Relaxed crystal structures

TiAsH (P-6m2), relaxed in r2SCAN+rVV10:
{"group": "P-6m2", "cell": {"a": 3.409, "c": 3.449}, "sites": [["Ti", "1a", 0, 0, 0], ["As", "1d", "1/3", "2/3", 0.5], ["H", "1e", "2/3", "1/3", 0]]}

LiCoAs (P4/nmm), relaxed in PBEsol:
{"group": "P4/nmm", "origin": 2, "cell": {"a": 3.688, "c": 6.064}, "sites": [["Li", "2c", 0.25, 0.25, 0.3309], ["Co", "2a", 0.75, 0.25, 0], ["As", "2c", 0.25, 0.25, 0.7688]]}

CuTlAs (P4/nmm), relaxed in r2SCAN+rVV10:
{"group": "P4/nmm", "origin": 2, "cell": {"a": 3.89, "c": 8.436}, "sites": [["Cu", "2a", 0.75, 0.25, 0], ["Tl", "2c", 0.25, 0.25, 0.3525], ["As", "2c", 0.25, 0.25, 0.8241]]}

Tl (P63/mmc), no spin, relaxed in r2SCAN+rVV10:
{"group": "P6_3/mmc", "cell": {"a": 3.487, "c": 5.513}, "sites": [["Tl", "2c", "1/3", "2/3", 0.25]]}

TiSe (P-6m2), relaxed in r2SCAN+rVV10:
{"group": "P-6m2", "cell": {"a": 3.403, "c": 3.375}, "sites": [["Ti", "1a", 0, 0, 0], ["Se", "1d", "1/3", "2/3", 0.5]]}

TiHSe (P-6m2), relaxed in r2SCAN+rVV10:
{"group": "P-6m2", "cell": {"a": 3.438, "c": 3.579}, "sites": [["Ti", "1a", 0, 0, 0], ["Se", "1d", "1/3", "2/3", 0.5], ["H", "1e", "2/3", "1/3", 0]]}
